Relaxed crystal structures

YZrSi2 (P21/m), relaxed in r2SCAN:
{"group": "P2_1/m", "cell": {"a": 8.049, "b": 3.809, "c": 5.47, "beta": 111.04}, "sites": [["Y", "2e", 0.0731, 0.25, 0.2842], ["Zr", "2e", 0.5654, 0.25, 0.2806], ["Si", "2e", 0.227, 0.25, 0.8521], ["Si", "2e", 0.6961, 0.25, 0.8326]]}

YZrSi2 (P21/m), relaxed in PBE:
{"group": "P2_1/m", "cell": {"a": 8.045, "b": 3.815, "c": 5.473, "beta": 111.03}, "sites": [["Y", "2e", 0.0729, 0.25, 0.2839], ["Zr", "2e", 0.5656, 0.25, 0.2809], ["Si", "2e", 0.2264, 0.25, 0.8509], ["Si", "2e", 0.6962, 0.25, 0.8318]]}

Zr3Si5 (P-62m), relaxed in r2SCAN:
{"group": "P-62m", "cell": {"a": 6.375, "c": 3.793}, "sites": [["Zr", "3f", 0.6481, 0, 0], ["Si", "3g", 0.2559, 0, 0.5], ["Si", "2d", "1/3", "2/3", 0.5]]}

YZrSi2 (Pmn21), relaxed in r2SCAN:
{"group": "Pmn2_1", "cell": {"a": 3.792, "b": 7.534, "c": 5.475}, "sites": [["Y", "2a", 0, 0.9262, 0.125], ["Zr", "2a", 0, 0.4356, 0.3838], ["Si", "2a", 0, 0.7744, 0.6368], ["Si", "2a", 0, 0.3021, 0.869]]}

CeZrSi2 (P21/m), relaxed in r2SCAN:
{"group": "P2_1/m", "cell": {"a": 8.289, "b": 3.834, "c": 5.502, "beta": 110.08}, "sites": [["Ce", "2e", 0.0681, 0.25, 0.2843], ["Zr", "2e", 0.5648, 0.25, 0.2817], ["Si", "2e", 0.2407, 0.25, 0.863], ["Si", "2e", 0.6902, 0.25, 0.8276]]}
